Relaxed surfaces of Sr2GaSbO6 (I4/m)

Miller indices refer to the conventional cell with roughly a = 5.5 Å, c = 7.9 Å. A slab's termination, or an adsorbate's site, needn't be the most stable one. Unless it was free, the lattice is the bulk crystal's, which may come from another functional.

A (100) slab (6 Ga, 36 O, 6 Sb and 12 Sr atoms), relaxed in r2SCAN with the first 24 atoms held:
60
Lattice="5.5353 0 0 0 7.961 0 0 0 31.6223" pbc="T T F"
O 1.576 0 12.851
O 3.959 3.98 12.852
O 4.344 0 13.235
O 1.192 3.98 13.236
Sb 2.768 0 14.427
Sr 0 1.99 14.427
O 2.768 1.98 14.427
Ga 2.768 3.98 14.427
Sr 0 5.971 14.427
O 2.768 5.981 14.427
O 1.191 0 15.619
O 4.343 3.98 15.618
O 3.96 0 16.004
O 1.577 3.98 16.003
Ga 0 0 17.195
O 0 2 17.195
Sr 2.768 1.99 17.195
Sb 0 3.98 17.195
O 0 5.961 17.195
Sr 2.768 5.971 17.195
O 1.576 0 18.386
O 3.959 3.98 18.387
O 4.344 0 18.771
O 1.192 3.98 18.772
O 4.463 0 7.764
O 1.24 3.98 7.82
Sr 0.095 2.057 8.708
Sr 0.095 5.904 8.708
O 2.845 1.961 8.941
O 2.845 6 8.941
Sb 3.009 0 8.976
Ga 2.614 3.98 8.981
O 1.226 0 9.877
O 4.381 3.98 9.96
O 3.966 0 10.637
O 1.648 3.98 10.61
Ga 0.032 0 11.648
O 0.023 2 11.639
Sb 5.532 3.98 11.64
O 0.023 5.961 11.639
Sr 2.783 1.994 11.695
Sr 2.783 5.967 11.695
Sr 5.52 1.986 19.927
Sr 5.52 5.975 19.927
Sb 2.771 0 19.982
O 2.745 1.98 19.984
Ga 2.735 3.98 19.975
O 2.745 5.981 19.984
O 1.12 0 21.012
O 4.337 3.98 20.985
O 3.922 0 21.663
O 1.542 3.98 21.745
Ga 0.154 0 22.641
Sb 5.294 3.98 22.646
O 5.458 2.02 22.682
O 5.458 5.941 22.682
Sr 2.673 1.924 22.914
Sr 2.673 6.037 22.914
O 1.528 0 23.803
O 3.84 3.98 23.858
